Relaxed point defects in GaSnSbO6 (P42nm)

Each is one defect in a periodic cell, named by the atoms that it adds and removes. Nearby atoms may have rearranged, and its site needn't be the most stable one. Unless it was free, the lattice is the bulk crystal's, which may come from another functional.

Sb in place of one O atom (Ga10O59Sb11Sn10, charge +1), loosely relaxed in r2SCAN:
90
Lattice="0 4.6563 9.2848 9.3125 4.6563 0 -4.6563 9.3125 0" pbc="T T T"
O 3.266 3.285 0.035
Ga 8.076 4.946 0.018
O 6.317 5.933 0.044
O 1.486 6.017 0.037
O 3.253 7.939 0.042
O -1.651 8.154 0.018
Ga 0.088 9.323 0.006
Ga 4.607 9.377 0.009
O 1.459 10.665 0.047
O -1.407 3.262 0.058
O 6.083 10.734 0.056
O 3.179 12.471 0.054
O -0.869 5.65 1.447
O 0.884 3.747 1.499
O 5.608 3.735 1.512
O 3.839 5.631 1.473
Sb 2.369 6.976 1.53
O 0.906 8.304 1.484
O 5.518 8.429 1.479
O -0.745 10.246 1.532
O 3.751 10.26 1.521
Sb 2.354 2.307 1.621
Sb -2.315 6.943 1.591
Sb 6.937 7.132 1.629
O -3.636 8.395 1.628
Sb 2.284 11.58 1.596
O 8.275 5.69 1.742
O 3.222 3.239 3.101
Sn 0.031 4.698 3.06
Sn 4.681 4.681 3.086
O 1.521 6.08 3.064
O 6.044 6.206 3.124
O -1.419 7.832 3.109
O 3.217 7.872 3.082
O 7.808 8.002 3.132
Sn 0.038 9.262 3.1
Sn 4.633 9.328 3.119
O 1.504 10.702 3.142
O 6.118 10.725 3.106
O 3.22 12.526 3.07
Sn 4.68 13.979 3.159
O -3.172 10.73 3.261
O 0.918 3.714 4.639
O -0.906 5.61 4.648
Ga -2.321 6.99 4.643
Ga 2.361 6.962 4.621
O 3.764 5.56 4.697
Ga 6.991 7.02 4.661
O 0.959 8.364 4.692
O 5.585 8.419 4.705
O -0.84 10.256 4.689
O 3.759 10.271 4.707
Ga -2.294 11.634 4.672
Ga 2.364 11.652 4.656
O 0.95 13.023 4.661
O 5.541 13.002 4.727
O 3.719 14.911 4.711
Sb 0.015 4.654 6.103
O 1.434 6.047 6.061
O 3.29 7.946 6.112
O -1.414 7.992 6.106
O -3.213 10.65 6.148
O 6.058 10.778 6.144
O -1.376 12.531 6.15
O 1.441 15.335 6.106
O 7.898 7.92 6.155
Sb 0.056 9.323 6.176
Sb 4.695 9.351 6.195
O 1.471 10.697 6.158
O 3.237 12.592 6.163
Sb 0.045 13.919 6.173
Sb 4.637 13.984 6.192
O 8.315 10.26 7.532
O -3.742 13.007 7.576
Sn 2.444 7.01 7.665
O 0.878 8.394 7.723
O 5.576 8.444 7.736
Sn -2.309 11.558 7.696
Sn 2.362 11.632 7.736
Sn 6.963 11.799 7.666
O 0.87 13.016 7.748
O -0.706 14.888 7.695
O 3.791 14.886 7.736
Sn 2.282 16.239 7.689
O -0.817 10.202 7.756
O 3.862 10.238 7.753
O 5.485 13.12 7.773
Sb -3.37 14.389 9.221
Ga 0.073 9.306 9.277
Ga 4.633 9.267 9.284

Sb in place of one O atom (Ga10O59Sb11Sn10, charge +3), loosely relaxed in r2SCAN:
90
Lattice="0 4.6563 9.2848 9.3125 4.6563 0 -4.6563 9.3125 0" pbc="T T T"
Ga 0.066 4.701 0.023
O 1.439 6.085 0.029
O 6.186 6.078 0.038
O 3.3 7.878 0.04
Ga 0.169 9.288 0.016
Ga 4.609 9.321 0.001
O 1.387 10.736 0.042
O 3.303 12.393 0.048
O -1.37 3.311 0.076
O 6.031 10.703 0.064
O 5.749 3.843 1.438
O -0.96 10.032 1.403
O -0.912 5.615 1.498
O 3.777 5.56 1.49
O 8.349 5.646 1.499
Sb 2.374 6.968 1.546
O -3.628 8.443 1.505
O 0.982 8.362 1.502
O 5.578 8.454 1.503
O 3.7 10.185 1.517
Sb 2.229 2.442 1.637
O 0.909 3.94 1.563
Sb -2.35 6.868 1.607
Sb 7.004 7.161 1.63
Sb 2.305 11.556 1.585
O 3.244 12.503 3.049
O 3.279 3.197 3.1
Sn 4.718 4.67 3.079
O 1.471 6.155 3.102
O 6.101 6.192 3.092
O -1.445 7.803 3.093
O 3.275 7.815 3.086
Sn -0.024 9.272 3.063
Sn 4.627 9.304 3.12
O 1.396 10.772 3.103
O 6.056 10.761 3.126
Sn 4.631 14.018 3.106
Sn 0.014 4.753 3.156
O 7.909 7.931 3.154
O -3.281 10.803 3.262
Ga 2.363 6.97 4.62
Ga 2.352 11.65 4.643
O 0.968 3.801 4.724
O 3.711 5.526 4.681
O -0.922 5.621 4.749
Ga -2.333 7.024 4.651
Ga 6.992 7.017 4.672
O 0.987 8.395 4.665
O 5.673 8.476 4.698
O -0.887 10.224 4.674
O 3.762 10.265 4.701
Ga -2.303 11.646 4.663
O 5.546 13.034 4.667
O 0.958 13.057 4.682
O 3.645 14.865 4.701
O 3.412 7.94 6.048
O 5.974 6.09 6.136
O -1.349 7.967 6.097
Sb 0.079 9.325 6.15
O -3.282 10.666 6.096
O 3.262 12.539 6.147
Sb 0.014 4.666 6.207
O 1.434 6.103 6.215
O 7.938 7.896 6.187
Sb 4.769 9.397 6.185
O 1.438 10.734 6.151
O 6.102 10.832 6.181
O -1.385 12.486 6.182
Sb -0.026 13.927 6.173
Sb 4.621 13.95 6.158
Sn 2.512 7.188 7.613
O 0.916 8.417 7.748
O -0.826 10.137 7.741
O 3.811 10.192 7.716
Sn -2.347 11.42 7.666
Sn 2.357 11.647 7.726
Sn 7.048 11.857 7.684
O -3.743 12.957 7.676
O 0.894 13.098 7.734
O 5.545 13.161 7.74
O 3.742 14.801 7.72
Sn 2.3 16.202 7.684
O 5.732 8.564 7.777
O 8.402 10.237 7.764
O -0.932 14.801 7.755
Sb -2.963 14.14 9.205
O 3.348 7.918 9.26
Ga 4.589 9.328 9.264
Ga 7.592 9.474 9.275
O -1.569 12.608 9.274

Sb in place of one O atom (Ga10O59Sb11Sn10, charge +5), loosely relaxed in r2SCAN:
90
Lattice="0 4.6563 9.2848 9.3125 4.6563 0 -4.6563 9.3125 0" pbc="T T T"
O -1.247 3.083 0.034
O 3.193 3.224 0.046
Ga 0.127 4.782 0.002
O 1.467 6.082 0.041
O 3.198 7.954 0.037
Ga 0.036 9.287 0.005
O 6.053 10.831 0.037
O 3.038 12.651 0.045
O 6.049 6.138 0.054
O -1.346 7.889 0.061
O 1.357 10.704 0.062
O 3.803 10.444 1.426
O 0.91 3.598 1.467
O 5.444 3.735 1.503
O -0.882 5.514 1.479
O 3.733 5.608 1.5
O 8.364 5.677 1.525
O -3.693 8.36 1.478
O 0.896 8.387 1.521
O 5.567 8.505 1.456
O -0.948 10.23 1.496
Sb -2.18 6.986 1.611
Sb 2.334 7.022 1.553
Sb 6.85 7.06 1.613
Sb 2.186 11.663 1.58
Sb 2.529 2.439 1.7
O 3.142 12.608 3.04
Sn 0.018 4.639 3.119
Sn 4.661 4.743 3.118
O 1.477 6.068 3.064
O 6.096 6.151 3.126
O -1.408 7.885 3.134
O 3.203 7.935 3.058
O 7.828 7.922 3.075
Sn 0.029 9.312 3.119
Sn 4.633 9.416 3.072
O -3.164 10.754 3.051
O 1.444 10.761 3.125
O 6.164 10.782 3.083
Sn 4.677 13.947 3.093
O 3.228 3.291 3.228
Ga 2.311 6.971 4.597
O 0.911 3.694 4.707
O -0.875 5.599 4.715
O 3.735 5.631 4.713
Ga -2.301 7.008 4.656
Ga 6.997 7.069 4.666
O 0.909 8.335 4.699
O 5.572 8.455 4.654
O -0.905 10.23 4.707
O 3.756 10.361 4.66
Ga -2.337 11.601 4.691
Ga 2.33 11.71 4.656
O 0.928 13.075 4.675
O 5.572 13.081 4.71
O 3.774 14.99 4.655
O 3.239 8.015 6.01
Sb 4.649 9.387 6.135
O 6.075 10.729 6.116
O -1.383 12.591 6.115
O 1.405 15.383 6.109
Sb 0.021 4.639 6.198
O 1.436 6.043 6.217
O -1.426 7.929 6.179
O 7.86 7.979 6.215
Sb 0.025 9.279 6.184
O -3.199 10.731 6.193
O 1.427 10.687 6.16
O 3.227 12.675 6.164
Sb 0.016 13.976 6.171
Sb 4.632 14.075 6.177
Sn 2.551 7.097 7.587
O 5.4 8.43 7.722
O 3.789 10.249 7.713
O 8.389 10.293 7.735
Sn -2.149 11.654 7.687
Sn 2.327 11.678 7.7
Sn 6.818 11.713 7.669
O 0.855 13.091 7.723
O -0.874 14.851 7.75
Sn 2.164 16.301 7.708
O 0.875 8.296 7.793
O -0.824 10.134 7.768
O -3.755 13.053 7.779
O 5.479 13.182 7.753
O 3.832 15.051 7.793
Sb 0.152 6.235 9.272
Ga 4.638 9.401 9.274
Ga 4.546 13.92 9.268
Ga 4.771 16.869 9.278

Sb in place of one O atom (Ga10O59Sb11Sn10, charge +4, atomic moments summing to 0.8 μB), loosely relaxed in r2SCAN:
90
Lattice="0 4.6563 9.2848 9.3125 4.6563 0 -4.6563 9.3125 0" pbc="T T T"
O 3.306 3.228 0.013
Ga 0.076 4.679 0.014
O 1.435 6.075 0.034
O 6.182 6.084 0.037
O 3.287 7.882 0.037
O -1.578 7.993 0.01
Ga 0.146 9.303 0.012
O 3.298 12.393 0.047
O -1.364 3.311 0.068
O 1.361 10.745 0.051
O 6.053 10.706 0.06
O 5.736 3.843 1.439
O -1.005 10.109 1.442
O 0.938 3.829 1.532
O -0.881 5.591 1.494
O 3.762 5.55 1.496
O 8.357 5.647 1.489
Sb 2.364 6.977 1.538
O -3.645 8.408 1.51
O 0.939 8.372 1.494
O 5.581 8.459 1.5
O 3.7 10.186 1.515
Sb -2.331 6.846 1.611
Sb 7.011 7.168 1.621
Sb 2.304 11.557 1.588
Sb 2.359 2.453 1.66
Sn 0.041 4.716 3.139
Sn 4.747 4.702 3.089
O 1.472 6.135 3.084
O 6.114 6.21 3.092
O -1.441 7.809 3.08
O 3.257 7.82 3.08
O 7.923 7.927 3.147
Sn -0.016 9.269 3.08
Sn 4.624 9.303 3.121
O 1.388 10.773 3.104
O 6.066 10.753 3.127
O -1.34 12.527 3.131
O 3.233 12.508 3.052
Sn 4.626 14.012 3.094
O -3.238 10.802 3.168
Ga -2.328 7.02 4.646
Ga 2.359 6.963 4.612
Ga 2.349 11.653 4.645
O 0.973 3.784 4.726
O 3.71 5.531 4.685
O -0.911 5.614 4.724
Ga 6.997 7.027 4.676
O 0.987 8.391 4.67
O 5.673 8.476 4.7
O -0.899 10.221 4.674
O 3.759 10.264 4.702
Ga -2.305 11.639 4.668
O 0.964 13.071 4.691
O 5.559 13.055 4.657
O 3.668 14.884 4.69
O 3.416 7.934 6.046
O 5.964 6.095 6.142
O -1.344 7.962 6.093
O -3.286 10.684 6.094
O 1.429 10.739 6.149
O 3.266 12.538 6.15
Sb 0.001 4.677 6.195
O 1.428 6.096 6.212
O 7.942 7.9 6.199
Sb 0.076 9.328 6.15
Sb 4.765 9.399 6.186
O 6.102 10.832 6.182
O -1.385 12.487 6.184
Sb -0.031 13.93 6.179
Sb 4.62 13.953 6.157
Sn 2.5 7.189 7.593
O 0.919 8.415 7.744
O -0.82 10.137 7.742
O 3.783 10.164 7.726
Sn -2.332 11.423 7.666
Sn 2.346 11.648 7.724
Sn 7.047 11.86 7.68
O -3.715 12.997 7.694
O 0.879 13.106 7.74
O 5.549 13.171 7.738
O 3.745 14.807 7.72
Sn 2.292 16.198 7.691
O 5.708 8.556 7.791
O 8.412 10.242 7.766
O -0.987 14.792 7.782
Sb -3.015 14.11 9.223
Ga 4.587 9.336 9.276
Ga 7.581 9.476 9.269
Ga 4.61 13.98 9.284

Sn in place of one O atom (Ga10O59Sb10Sn11, charge +2), loosely relaxed in r2SCAN:
90
Lattice="0 4.6563 9.2848 9.3125 4.6563 0 -4.6563 9.3125 0" pbc="T T T"
O -1.422 3.254 0.039
Ga -0.003 4.595 0.012
Ga 4.656 4.634 0.01
O -1.43 7.948 0.02
Ga 4.654 13.963 0.003
O 1.432 1.379 0.076
O 3.24 3.246 0.078
O 1.42 5.946 0.1
O 6.061 6.023 0.056
O 3.227 7.818 0.105
Ga 0.005 9.294 0.052
Ga 4.633 9.273 0.071
O 1.37 10.69 0.097
O 3.248 12.552 0.087
O -0.93 5.614 1.444
O 5.612 3.666 1.47
O 3.784 5.532 1.541
O 8.372 5.587 1.462
Sb -2.366 6.993 1.502
Sb 6.974 6.986 1.519
O 0.915 8.276 1.536
O -3.771 8.373 1.479
O 5.566 8.373 1.525
Sb 2.328 2.354 1.589
O 0.877 3.709 1.564
Sb 2.353 6.887 1.585
O -0.927 10.249 1.565
O 3.742 10.192 1.552
Sb 2.339 11.562 1.562
Sn 4.85 4.608 3.038
Sn -0.158 4.711 3.047
O -1.408 7.798 3.041
Sn 4.538 13.913 3.021
O 3.196 3.341 3.141
O 6.107 6.138 3.072
O 3.193 7.844 3.103
O 7.788 7.919 3.065
Sn 0.012 9.244 3.074
Sn 4.686 9.285 3.111
O -3.259 10.729 3.054
O 1.426 10.702 3.109
O 6.114 10.743 3.07
O 3.165 12.444 3.118
O 1.563 5.892 3.226
O 5.753 13.188 4.512
O 3.664 14.929 4.53
Ga 2.44 4.326 4.596
Ga 7.005 6.999 4.619
Ga 6.952 11.67 4.605
O 0.749 3.666 4.707
O -0.956 5.62 4.703
O 3.82 5.587 4.675
Ga 2.379 7.152 4.674
O 0.901 8.311 4.7
O 5.568 8.353 4.718
O -0.866 10.134 4.713
O 3.717 10.176 4.698
Ga 2.289 11.533 4.661
O 0.975 13.025 4.706
Sn -2.826 10.6 5.04
O 1.521 5.884 6.07
O 6.035 10.747 6.121
O -1.375 12.787 6.115
Sb -0.129 4.698 6.233
O -1.461 7.932 6.16
O 3.251 7.891 6.191
O 7.875 7.9 6.175
Sb 0.048 9.22 6.235
Sb 4.669 9.312 6.205
O 1.408 10.633 6.178
O 3.154 12.45 6.17
O 1.502 15.369 6.159
Sb 4.405 13.917 6.339
Sb 0.184 13.973 6.267
O 5.531 8.425 7.742
O -0.835 10.183 7.723
Sn -2.285 11.683 7.693
Sn 6.91 11.663 7.739
O -3.829 13.078 7.695
Sn 2.372 6.906 7.765
O 0.875 8.309 7.752
O 3.786 10.153 7.751
O 8.416 10.25 7.764
Sn 2.31 11.543 7.799
O 0.899 13.017 7.802
O -0.76 14.884 7.76
Sn 2.309 16.316 7.798
O 5.435 13.006 7.876
O 3.584 14.767 7.947
O 6.058 15.379 9.281

Sn in place of one O atom (Ga10O59Sb10Sn11, charge +4), loosely relaxed in r2SCAN:
90
Lattice="0 4.6563 9.2848 9.3125 4.6563 0 -4.6563 9.3125 0" pbc="T T T"
O 3.226 3.253 0.042
Ga 0.097 4.728 0.011
O 1.429 6.095 0.042
O 3.196 7.953 0.04
Ga 0.025 9.295 0.005
O 6.075 10.8 0.037
O 3.03 12.662 0.044
O -1.242 3.094 0.05
O 6.039 6.142 0.054
O -1.352 7.893 0.058
O 1.359 10.71 0.058
O 3.815 10.455 1.409
O 0.93 3.685 1.503
O 5.47 3.759 1.503
O -0.898 5.525 1.489
O 3.717 5.613 1.499
O -3.708 8.353 1.459
O 0.9 8.403 1.52
O 5.583 8.493 1.47
O -0.948 10.227 1.49
O 8.346 5.634 1.571
Sb -2.184 6.988 1.608
Sb 2.319 7.018 1.553
Sb 6.899 7.044 1.6
Sb 2.182 11.674 1.58
Sb 2.468 2.416 1.651
Sn 0.017 4.654 3.121
Sn 4.646 4.736 3.107
O 1.462 6.101 3.078
O 6.077 6.168 3.119
O -1.411 7.888 3.132
O 3.204 7.942 3.052
O 7.84 7.919 3.087
Sn 0.015 9.327 3.115
Sn 4.646 9.405 3.072
O -3.179 10.749 3.066
O 1.442 10.766 3.121
O 6.147 10.798 3.086
O 3.154 12.579 3.055
Sn 4.66 13.948 3.102
O 3.229 3.257 3.179
Ga 2.313 6.99 4.605
O 0.918 3.713 4.714
O -0.89 5.596 4.709
O 3.721 5.625 4.702
Ga -2.307 7.012 4.663
Ga 6.994 7.064 4.654
O 0.922 8.367 4.693
O 5.578 8.464 4.663
O -0.913 10.236 4.706
O 3.749 10.347 4.659
Ga -2.338 11.614 4.67
Ga 2.329 11.712 4.659
O 0.929 13.085 4.669
O 5.572 13.08 4.709
O 3.76 14.973 4.678
O 3.256 7.998 6.031
Sb 4.653 9.395 6.143
O 1.416 10.717 6.148
O 6.067 10.752 6.133
O -1.378 12.59 6.109
O 1.398 15.391 6.11
Sb 0.007 4.653 6.203
O 1.434 6.053 6.202
O -1.416 7.934 6.168
O 7.873 7.953 6.202
Sb 0.026 9.291 6.183
O -3.206 10.741 6.187
O 3.228 12.675 6.176
Sb 0.01 13.983 6.162
Sb 4.647 14.064 6.187
Sn 2.516 7.099 7.611
O 5.419 8.449 7.72
O 3.771 10.244 7.713
O 8.394 10.255 7.704
Sn -2.147 11.655 7.682
Sn 2.314 11.672 7.708
Sn 6.888 11.702 7.694
O 0.856 13.105 7.72
O 5.502 13.164 7.747
O -0.88 14.852 7.742
Sn 2.164 16.312 7.703
O 0.895 8.359 7.768
O -0.834 10.139 7.762
O -3.753 13.048 7.79
O 3.85 15.06 7.815
Sn 0.229 6.081 9.283
Ga 4.636 9.401 9.276
Ga 4.581 13.887 9.274
Ga 4.75 16.796 9.266

Sn in place of one O atom (Ga10O59Sb10Sn11, charge +6), loosely relaxed in r2SCAN:
90
Lattice="0 4.6563 9.2848 9.3125 4.6563 0 -4.6563 9.3125 0" pbc="T T T"
O 1.43 1.474 0.002
Ga -4.603 9.311 0.009
Ga 4.639 9.306 0.017
O -1.296 3.169 0.053
O 6.134 6.05 0.112
O 1.349 6.056 0.058
O 3.271 12.525 0.094
Sb 2.461 2.421 1.39
O -1.008 5.459 1.447
O 3.697 5.555 1.431
O 0.965 8.424 1.42
O 5.551 3.743 1.504
Sb -2.327 6.934 1.48
Sb 2.367 7.02 1.485
O 5.713 8.427 1.543
O -3.598 8.474 1.477
O 3.631 10.174 1.468
Sb 2.191 11.553 1.502
O 0.96 3.679 1.594
O 8.533 5.565 1.628
Sb 7.093 6.987 1.562
O -1.034 10.169 1.552
Sn 4.638 4.78 2.998
Sn 0.026 4.872 3.034
O -1.382 7.692 3.048
O 3.294 7.832 3.036
Sn 0.02 9.126 3.039
Sn 4.63 9.352 3.03
O 5.981 10.877 3.036
Sn 4.547 13.536 3.016
O 3.171 3.158 3.069
O 6.147 6.133 3.083
O 1.469 6.22 3.053
O 1.246 10.75 3.087
O 3.042 12.35 3.095
O 8.113 7.744 3.267
Ga 2.414 7.06 4.599
Ga 6.642 7.08 4.62
O -1.022 9.995 4.646
Ga 2.282 11.445 4.625
Ga 6.967 11.596 4.62
Ga -0.783 11.759 4.624
O 0.74 12.938 4.636
O 3.732 14.683 4.619
O 1.078 4.027 4.675
O -0.983 5.556 4.685
O 3.774 5.604 4.665
O 0.988 8.386 4.681
O 5.617 8.561 4.654
O 3.682 10.178 4.663
O 5.628 13.048 4.655
Sn -4.465 11.638 4.778
O 8.095 7.819 6.024
O 1.426 6.199 6.116
O 3.362 7.883 6.11
O -3.405 10.636 6.126
O 1.219 10.749 6.097
O 5.992 10.817 6.144
O 3.17 12.447 6.087
O 1.447 15.401 6.113
Sb 0.026 4.901 6.24
O -1.357 7.762 6.152
Sb -0.007 9.17 6.199
Sb 4.652 9.371 6.191
O -1.356 12.575 6.161
Sb 0.002 14.062 6.23
Sb 4.627 13.691 6.271
Sn 2.393 7.046 7.677
O 0.948 8.471 7.748
O 5.67 8.507 7.662
O -0.97 10.091 7.671
O 3.751 10.184 7.725
Sn -2.343 11.612 7.682
Sn 2.237 11.578 7.718
O -3.752 13.135 7.656
O 0.905 13.129 7.695
O -0.916 14.843 7.741
O 3.738 14.757 7.679
Sn 2.392 16.299 7.738
O 8.382 10.143 7.797
Sn 6.981 11.609 7.763
O 5.577 13.054 7.806
O 3.368 7.942 9.238
Ga 4.746 9.354 9.24
Ga -0.003 9.289 9.253
O -1.385 12.496 9.282
O 3.279 12.523 9.259
Ga -0.036 13.926 9.254
O 1.306 15.398 9.255
O 5.985 15.412 9.283

Sn in place of one O atom (Ga10O59Sb10Sn11, charge +3, atomic moments summing to 0.8 μB), loosely relaxed in r2SCAN:
90
Lattice="0 4.6563 9.2848 9.3125 4.6563 0 -4.6563 9.3125 0" pbc="T T T"
O -1.437 3.266 0.044
Ga -0.008 4.6 0.014
Ga 4.656 4.632 0.003
Ga 4.643 9.285 0.041
O 6.072 10.717 0.012
Ga 4.654 13.958 0.013
O 1.436 1.367 0.078
O 3.227 3.257 0.07
O 1.429 5.942 0.101
O 6.062 6.029 0.05
O 3.228 7.844 0.082
O -1.436 7.968 0.057
Ga 0.014 9.298 0.05
O 1.42 10.652 0.073
O 3.244 12.553 0.075
O 5.594 3.644 1.46
O 3.799 5.545 1.543
O -0.922 5.629 1.461
O 8.379 5.591 1.477
Sb -2.368 6.995 1.529
Sb 6.969 6.98 1.526
O 0.901 8.261 1.543
O -3.79 8.357 1.497
O 5.558 8.362 1.518
O 3.762 10.207 1.531
Sb 2.329 2.358 1.581
O 0.863 3.696 1.564
Sb 2.36 6.895 1.574
O -0.905 10.274 1.559
Sb 2.343 11.563 1.553
Sn 4.847 4.587 3.038
Sn -0.163 4.695 3.046
Sn 4.536 13.909 3.032
O 6.156 6.084 3.091
O -1.47 7.851 3.079
O 3.186 7.854 3.095
O 7.791 7.891 3.085
Sn 0.004 9.253 3.072
Sn 4.681 9.289 3.101
O -3.245 10.689 3.05
O 1.443 10.687 3.099
O 6.117 10.74 3.092
O 3.148 12.463 3.121
O 3.165 3.344 3.155
O 1.57 5.885 3.236
Ga 2.408 4.414 4.58
Ga 6.981 6.997 4.64
Ga 6.954 11.65 4.632
O 5.655 13.16 4.629
O 3.729 14.927 4.63
O 0.757 3.638 4.71
O -0.94 5.615 4.7
O 3.842 5.594 4.68
Ga 2.372 7.185 4.669
O 0.882 8.321 4.697
O 5.546 8.338 4.71
O -0.873 10.157 4.718
O 3.724 10.182 4.697
Ga 2.283 11.517 4.654
O 0.955 12.997 4.709
Sn -2.79 10.746 5.015
O 1.526 5.87 6.051
O 6.049 10.727 6.133
O -1.426 12.763 6.097
Sb -0.13 4.689 6.235
O -1.457 7.924 6.157
O 3.235 7.898 6.193
O 7.852 7.918 6.165
Sb 0.037 9.226 6.237
Sb 4.668 9.304 6.205
O 1.412 10.628 6.177
O 3.156 12.461 6.16
O 1.503 15.339 6.161
Sb 4.448 13.861 6.268
Sb 0.165 13.952 6.261
O 5.52 8.406 7.74
O -0.856 10.199 7.716
O 3.796 10.166 7.746
Sn -2.279 11.708 7.745
Sn 6.932 11.651 7.741
O -3.834 13.061 7.696
Sn 2.366 6.906 7.762
O 0.859 8.312 7.753
O 8.438 10.25 7.77
Sn 2.306 11.537 7.793
O 0.877 12.993 7.795
O 5.466 13.04 7.797
O 3.701 14.823 7.834
O -0.776 14.865 7.753
Sn 2.317 16.307 7.782

Sn in place of one O atom (Ga10O59Sb10Sn11, charge +5, atomic moments summing to 0.8 μB), loosely relaxed in r2SCAN:
90
Lattice="0 4.6563 9.2848 9.3125 4.6563 0 -4.6563 9.3125 0" pbc="T T T"
O 1.415 1.442 0.032
O -1.372 3.218 0.007
O 1.341 6.057 0.021
Ga -4.646 9.31 0.002
Ga 4.604 9.31 0.005
O 1.297 10.747 0.005
O 5.987 10.759 0.002
O 6.062 6.046 0.101
O -1.396 7.885 0.057
O 3.227 12.542 0.104
Sb 2.44 2.399 1.409
O -0.984 5.531 1.445
O 3.637 5.51 1.45
O 0.96 8.436 1.438
O 5.486 3.718 1.545
O 8.46 5.608 1.542
Sb -2.389 6.936 1.511
Sb 2.308 6.983 1.494
Sb 7.037 7.033 1.535
O 5.592 8.403 1.465
O -3.686 8.462 1.522
O -0.995 10.183 1.547
O 3.591 10.174 1.53
Sb 2.2 11.589 1.524
O 0.979 3.703 1.582
Sn 4.671 4.874 3.022
Sn -0.022 9.1 3.029
Sn 4.649 9.251 3.044
Sn 4.506 13.783 3.047
Sn -0.064 4.772 3.062
O 6.195 6.145 3.095
O 1.375 6.183 3.053
O -1.473 7.74 3.074
O 3.228 7.787 3.052
O 7.911 7.899 3.082
O 5.995 10.786 3.06
O 3.102 12.412 3.091
O 1.191 10.82 3.21
O -1.461 12.347 3.192
Sn -3.047 11.338 4.444
Ga 2.313 6.989 4.609
Ga 7.012 7.097 4.633
O -1.109 10.067 4.64
Ga 2.518 11.491 4.633
Ga 6.911 11.562 4.63
Ga -0.166 11.652 4.613
O 0.918 13.139 4.626
O 3.961 15.021 4.631
O 0.883 3.845 4.669
O -0.994 5.566 4.7
O 3.695 5.577 4.658
O 0.901 8.386 4.692
O 5.597 8.403 4.666
O 3.703 10.103 4.661
O 5.586 13.092 4.662
O 1.168 10.806 5.981
O -1.273 12.479 6.019
O 1.346 6.101 6.102
O -1.466 7.823 6.148
O 3.274 7.842 6.11
O 5.976 10.736 6.133
O 3.19 12.527 6.083
O 1.451 15.409 6.106
Sb -0.054 4.717 6.221
O 7.958 7.885 6.152
Sb -0.063 9.148 6.23
Sb 4.655 9.261 6.181
Sb 4.602 13.883 6.24
Sb 0.003 14.102 6.2
O -3.31 10.662 6.284
Sn 2.305 6.969 7.665
O 0.919 8.455 7.743
O 5.569 8.468 7.727
O -0.91 10.154 7.692
O 3.694 10.164 7.667
Sn 2.255 11.618 7.704
Sn 6.916 11.585 7.745
Sn -2.277 11.684 7.726
O -3.724 13.14 7.699
O 0.866 13.114 7.68
O -0.954 14.806 7.728
O 3.697 14.784 7.727
Sn 2.351 16.323 7.737
O 8.391 10.167 7.779
O 5.488 13.043 7.752
O 3.314 7.907 9.226
Ga 4.665 9.34 9.242
Ga -0.024 9.299 9.275
O 3.236 12.516 9.283
Ga -0.027 13.945 9.252

Sn in place of one Sb atom (Ga10O60Sb9Sn11, charge -1), relaxed in r2SCAN:
90
Lattice="0 4.6563 9.2848 9.3125 4.6563 0 -4.6563 9.3125 0" pbc="T T T"
O 1.407 1.411 0.05
Ga 4.664 4.644 0.004
Ga 0 4.652 0.001
Ga 9.305 4.665 0.01
O 1.406 6.056 0.04
O -1.406 7.914 0.038
Ga 0 9.315 0.004
O 6.07 10.726 0.048
O -1.391 3.239 0.055
O 3.249 3.247 0.05
O 6.074 6.037 0.055
O 3.243 7.894 0.05
O 1.392 10.728 0.062
O 3.237 12.581 0.062
O 0.925 3.742 1.508
O 5.569 3.725 1.514
O -0.911 5.587 1.495
O 3.73 5.568 1.502
O 8.397 5.583 1.509
Sb -2.329 6.989 1.54
Sb 2.327 6.978 1.542
Sb 6.985 6.981 1.546
O -3.733 8.396 1.5
O 0.921 8.388 1.503
O 5.574 8.382 1.5
O -0.923 10.234 1.508
O 3.735 10.229 1.511
Sb 2.327 2.33 1.554
Sb 2.329 11.636 1.557
O 3.205 3.213 3.097
Sn -0.009 4.665 3.087
Sn 4.654 4.659 3.09
O 1.45 6.105 3.089
O 6.088 6.117 3.081
O -1.431 7.85 3.076
O 3.204 7.859 3.088
O 7.847 7.888 3.079
Sn 0.002 9.309 3.088
Sn 4.665 9.301 3.083
O 6.123 10.738 3.074
O -3.202 10.77 3.088
O 1.449 10.753 3.099
O 3.2 12.512 3.091
Sn 4.658 13.966 3.099
Ga 2.329 6.985 4.644
Ga 7.006 6.97 4.637
Ga 6.963 11.652 4.634
O 5.6 13.019 4.627
O 3.714 14.916 4.626
O 0.919 3.754 4.685
O -0.926 5.59 4.689
O 3.738 5.589 4.69
O 0.917 8.379 4.689
O 5.582 8.377 4.688
O -0.917 10.232 4.682
O 3.737 10.212 4.684
Ga -2.333 11.643 4.655
Ga 2.332 11.636 4.656
O 0.915 13.047 4.683
O 1.407 6.064 6.148
O -1.409 7.9 6.146
O 3.25 7.903 6.148
O 7.903 7.914 6.15
O 1.391 10.694 6.15
O 6.067 10.707 6.147
O -3.208 10.763 6.138
O 3.207 12.516 6.138
O -1.391 12.585 6.149
O 1.41 15.378 6.149
Sb -0.009 4.663 6.192
Sb -0.012 9.305 6.19
Sb 4.665 9.304 6.19
Sb 0.012 13.975 6.191
Sn 4.656 13.968 6.188
Sn 2.328 6.984 7.731
O 0.874 8.424 7.735
O 5.539 8.418 7.735
O -0.877 10.188 7.74
O 3.781 10.172 7.739
O 8.429 10.203 7.736
Sn -2.332 11.644 7.719
Sn 2.332 11.636 7.719
Sn 6.968 11.652 7.734
O -3.78 13.108 7.74
O 0.877 13.092 7.742
O -0.872 14.858 7.736
Sn 2.345 16.284 7.74
O 5.547 13.069 7.796
O 3.763 14.863 7.798
Ga 4.656 13.966 9.276
